Relaxed surfaces of Sr2Sc2O5 (Ima2)

Miller indices refer to the conventional cell with roughly a = 15.6 Å, b = 6.0 Å, c = 5.7 Å. A slab's termination, or an adsorbate's site, needn't be the most stable one. Unless it was free, the lattice is the bulk crystal's, which may come from another functional.

A (010) slab (40 O, 16 Sc and 16 Sr atoms), relaxed in r2SCAN+rVV10:
72
Lattice="5.7244 0 0 0 15.6374 0 0 0 27.2189" pbc="T T F"
O 1.769 7.894 8.106
O 1.769 15.562 8.106
Sc 0.256 11.728 8.545
O 2.112 11.728 8.469
O 5.353 2.1 8.86
O 5.353 5.718 8.86
Sc 0.146 0.074 9.145
Sc 0.146 7.744 9.145
Sr 2.895 1.672 9.167
Sr 2.895 6.146 9.167
Sr 2.874 9.626 9.308
O 5.456 9.978 9.29
O 5.456 13.478 9.29
Sr 2.874 13.83 9.308
Sc 0.093 3.909 9.501
O 2.07 3.909 9.921
O 4.152 0.068 10.578
O 4.152 7.751 10.578
O 1.24 0.24 10.781
O 1.24 7.578 10.781
O 4.967 3.909 11.331
Sc 2.998 3.909 11.714
O 2.546 10.021 11.738
O 2.546 13.436 11.738
Sr 5.657 9.495 11.893
Sr 5.657 13.962 11.893
Sc 2.765 7.88 12.138
Sc 2.765 15.576 12.138
Sr 5.598 1.663 12.276
Sr 5.598 6.156 12.276
O 2.712 2.139 12.494
O 2.712 5.68 12.494
Sc 2.985 11.728 12.572
O 4.989 11.728 12.83
O 4.252 8.063 13.528
O 4.252 15.393 13.528
O 1.39 8.063 13.691
O 1.39 15.393 13.691
O 2.127 11.728 14.388
Sc 0.122 11.728 14.647
O 5.574 2.139 14.725
O 5.574 5.68 14.725
Sr 2.736 1.663 14.943
Sr 2.736 6.156 14.943
Sc 5.627 7.88 15.081
Sc 5.627 15.576 15.081
Sr 2.795 9.495 15.326
Sr 2.795 13.962 15.326
Sc 0.136 3.909 15.505
O 5.408 10.021 15.481
O 5.408 13.436 15.481
O 2.104 3.909 15.888
O 4.102 0.24 16.438
O 4.102 7.578 16.438
O 1.29 0.068 16.641
O 1.29 7.751 16.641
O 4.933 3.909 17.298
Sc 2.956 3.909 17.718
Sr 0.012 9.626 17.911
O 2.594 9.978 17.929
O 2.594 13.478 17.929
Sr 0.012 13.83 17.911
Sc 3.009 0.074 18.074
Sr 0.033 1.672 18.052
Sr 0.033 6.146 18.052
Sc 3.009 7.744 18.074
O 2.491 2.1 18.359
O 2.491 5.718 18.359
Sc 3.118 11.728 18.674
O 4.975 11.728 18.75
O 4.631 7.894 19.113
O 4.631 15.562 19.113

A (010) slab (40 O, 16 Sc and 16 Sr atoms), relaxed in r2SCAN+rVV10 with the first 42 atoms held:
72
Lattice="5.7244 0 0 0 15.6374 0 0 0 30.1851" pbc="T T F"
Sr 5.695 9.48 11.98
Sr 5.695 13.976 11.98
Sc 2.782 0 12.126
Sc 2.782 7.819 12.126
Sr 5.695 1.662 12.273
Sr 5.695 6.157 12.273
O 2.646 2.167 12.513
O 2.646 5.651 12.513
Sc 3.048 11.728 12.534
O 5.035 11.728 12.88
O 1.359 8.015 13.632
O 4.222 8.015 13.587
O 1.359 15.441 13.632
O 4.222 15.441 13.587
O 2.173 11.728 14.339
O 5.508 2.167 14.706
O 5.508 5.651 14.706
Sc 0.186 11.728 14.685
Sr 2.832 1.662 14.946
Sr 2.832 6.157 14.946
Sc 5.644 0 15.093
Sc 5.644 7.819 15.093
Sr 2.832 9.48 15.239
Sr 2.832 13.976 15.239
Sc 0.186 3.909 15.501
O 5.508 9.986 15.479
O 5.508 13.47 15.479
O 2.173 3.909 15.846
O 1.359 0.196 16.553
O 4.222 0.196 16.599
O 1.359 7.623 16.553
O 4.222 7.623 16.599
O 5.035 3.909 17.306
Sc 3.048 3.909 17.651
O 2.646 9.986 17.672
O 2.646 13.47 17.672
Sr 5.695 9.48 17.912
Sr 5.695 13.976 17.912
Sc 2.782 0 18.059
Sc 2.782 7.819 18.059
Sr 5.695 1.662 18.205
Sr 5.695 6.157 18.205
O 1.672 7.501 8.004
O 5.096 5.278 8.344
Sr 2.765 5.362 8.262
Sc 0.25 7.003 9.27
Sr 2.812 9.091 9.268
O 2.067 3.257 9.646
Sc 0.203 3.977 9.599
O 1.178 5.538 10.217
O 4.305 7.687 10.453
O 1.288 8.105 10.702
O 4.439 0.082 10.997
O 4.873 3.82 11.273
Sc 2.865 3.866 11.458
O 2.901 10.019 11.629
O 2.453 13.49 11.808
O 2.453 5.671 18.377
O 2.901 2.2 18.557
Sc 2.865 11.684 18.728
O 4.873 11.638 18.912
O 4.439 7.901 19.189
O 1.288 0.286 19.483
O 4.305 15.505 19.733
O 1.178 13.357 19.969
O 2.067 11.076 20.539
Sc 0.203 11.796 20.586
Sr 2.812 1.272 20.917
Sc 0.25 14.822 20.915
O 5.096 13.097 21.842
Sr 2.765 13.181 21.923
O 1.672 15.32 22.181

A (211) slab (30 O, 12 Sc and 12 Sr atoms), relaxed in r2SCAN+rVV10 with the first 18 atoms held:
54
Lattice="8.2439 0 0 -0.1471 8.8375 0 0 0 25.555" pbc="T T F"
O 4.115 7.721 11.344
Sc 2.043 7.904 11.416
Sc 6.165 7.904 11.416
O 1.02 3.446 11.492
O -0.007 8.067 11.527
O 6.128 1.155 12.102
Sr -0.085 5.505 12.406
O 2.563 0.905 12.578
Sr 4.248 5.41 12.586
O 2.094 6.775 13.139
Sc 1.712 2.568 13.157
O 6.216 7.122 13.321
Sc 6.421 2.304 13.659
O 6.128 4.238 13.726
Sr 4.037 8.445 13.955
Sr 0.126 8.35 14.135
O 0.083 2.013 14.211
O 2.563 3.987 14.202
O 0.026 0.564 7.694
O 4.157 0.779 7.67
Sc 6.223 1.073 7.922
Sc 2.051 1.158 7.934
O 5.676 5.822 8.068
O 1.731 2.919 8.63
Sr 7.857 7.078 8.821
Sr 3.975 7.353 8.808
O 6.326 2.626 9.093
Sc 5.722 4.534 9.453
O 6.054 8.664 9.451
O 2.198 0.238 9.648
O 1.754 6.197 9.948
Sc 2.104 4.254 9.991
Sr 8.216 1.514 10.336
Sr 4.277 1.516 10.512
O 4.008 4.046 10.488
O 6.515 5.866 10.707
O 0.074 5.809 14.982
Sc 2.132 5.816 15.04
Sc 6.252 5.832 15.062
O 4.189 6.08 15.082
O 5.611 1.499 15.279
O 2.409 1.835 15.864
Sr 4.137 3.455 16.001
O 1.939 7.697 16.085
Sr 0.393 3.212 16.295
O 6.339 7.592 16.318
Sc 6.213 0.535 16.934
O 6.271 4.83 16.87
O 2.122 4.996 16.988
Sc 2.23 0.505 17.117
Sr 0.042 6.516 17.323
O 0.039 0.81 17.416
Sr 4.177 6.608 17.386
O 4.298 0.216 17.714

A (110) slab (40 O, 16 Sc and 16 Sr atoms), relaxed in r2SCAN+rVV10 with the first 30 atoms held:
72
Lattice="8.8387 0 0 -3.7074 10.8319 0 0 0 26.4934" pbc="T T F"
Sr 7.477 2.591 11.2
Sr 5.623 8.007 11.2
Sc 4.445 4.35 11.479
Sc 2.592 9.766 11.479
O 6.123 5.35 11.604
O 4.269 10.766 11.604
O 1.188 1.995 11.812
O 0.245 4.698 11.769
O -0.666 7.411 11.812
O -1.608 10.114 11.769
Sr 3.5 1.23 12.794
O 3.041 4.295 12.84
Sr 1.647 6.646 12.794
O 1.187 9.711 12.84
Sc 1.038 3.465 13.247
Sc -0.816 8.881 13.247
Sr 0.462 0.19 13.699
O 7.786 2.893 13.654
Sr -1.392 5.606 13.699
O 5.932 8.309 13.654
O 1.821 2.212 14.681
O 0.909 4.925 14.724
O -0.033 7.628 14.681
O -0.944 10.341 14.724
O 4.704 1.839 14.889
O 2.85 7.255 14.889
Sc 6.642 2.077 15.015
Sc 4.788 7.493 15.015
Sr 3.471 4.245 15.294
Sr 1.617 9.661 15.294
O 5.63 2.015 8.015
O 3.776 7.843 7.97
Sc 5.665 8.108 7.963
Sr 7.272 0.173 8.226
Sr 5.821 4.383 8.385
O -2.254 6.841 9.019
O -2.882 9.589 9.079
O -0.192 1.55 9.296
O -0.976 4.223 9.305
O 2.66 1.154 9.424
O 0.858 6.746 9.449
Sc 2.779 6.822 9.416
Sc 4.554 1.368 9.474
Sr 1.352 3.461 9.655
O 3.59 4.962 9.703
O 1.705 10.381 9.779
Sr -0.323 8.981 9.892
Sc 1.004 0.462 10.42
Sc -0.795 5.817 10.416
O 4.985 2.463 11.114
O 3.152 7.84 11.114
O 7.399 0.274 15.42
O 5.506 5.618 15.355
Sc 2.933 1.069 16.086
Sc 1.022 6.499 16.076
Sr 0.502 3.295 16.582
O 5.194 8.553 16.694
O 6.874 3.077 16.787
Sr -1.039 8.673 16.826
O -0.802 5.931 16.995
Sc 4.777 10.516 17.028
O 1.133 0.929 17.118
Sc 6.356 5.046 17.077
O 1.314 8.055 17.229
O 0.332 10.694 17.17
O 2.142 5.18 17.394
O 3.624 2.76 17.482
Sr 5.576 1.205 18.11
Sr 3.34 7.851 18.214
O 3.507 10.305 18.449
Sc 3.36 4.298 18.525
O 4.915 5.42 18.492

A (011) slab (30 O, 12 Sc and 12 Sr atoms), relaxed in r2SCAN+rVV10 with the first 18 atoms held:
54
Lattice="8.2439 0 0 -4.122 7.8187 0 0 0 26.203" pbc="T T F"
O 6.422 2.167 11.819
O -1.822 5.651 11.819
Sc 2.006 3.909 12.094
Sc 2.484 0 12.186
Sc 6.606 0 12.186
O 0.434 0.196 12.208
O 0.434 7.623 12.208
O 2.857 2.167 12.357
O 2.857 5.651 12.357
Sc -1.529 3.909 12.661
O 0.377 3.909 13.285
O 6.657 0.196 14.236
Sr 4.478 1.662 14.18
Sr 4.478 6.157 14.18
O -1.586 7.623 14.236
O 5.584 3.909 14.331
Sr 0.567 1.662 14.384
Sr 0.567 6.157 14.384
O 2.005 2.09 7.997
Sc 5.827 3.909 7.97
O 2.005 5.729 7.997
Sc 2.341 0.114 8.131
Sc 2.341 7.705 8.131
O 4.392 0.161 8.165
O -3.852 7.657 8.165
O 6.552 2.212 8.415
O -1.692 5.607 8.415
Sc 2.335 3.909 8.563
O 4.25 3.909 9.147
Sr 0.178 1.691 9.906
Sr 0.178 6.128 9.906
Sr 4.57 1.662 10.146
Sr 4.57 6.157 10.146
O 2.401 0.174 10.153
O 2.401 7.645 10.153
O 1.258 3.909 10.292
O 2.41 2.085 16.157
Sc -1.964 3.909 16.179
O 2.41 5.734 16.157
Sc 6.735 0.072 16.276
Sc -1.509 7.747 16.276
O 4.673 0.213 16.365
O -3.571 7.606 16.365
O -1.111 2.181 16.514
O -1.111 5.638 16.514
Sc 2.772 3.909 16.826
O 4.706 3.909 17.473
Sr 0.667 1.746 18.135
Sr 0.667 6.072 18.135
Sr 4.667 1.537 18.323
Sr 4.667 6.282 18.323
O 1.656 3.909 18.398
O 2.581 0.053 18.452
O 2.581 7.766 18.452
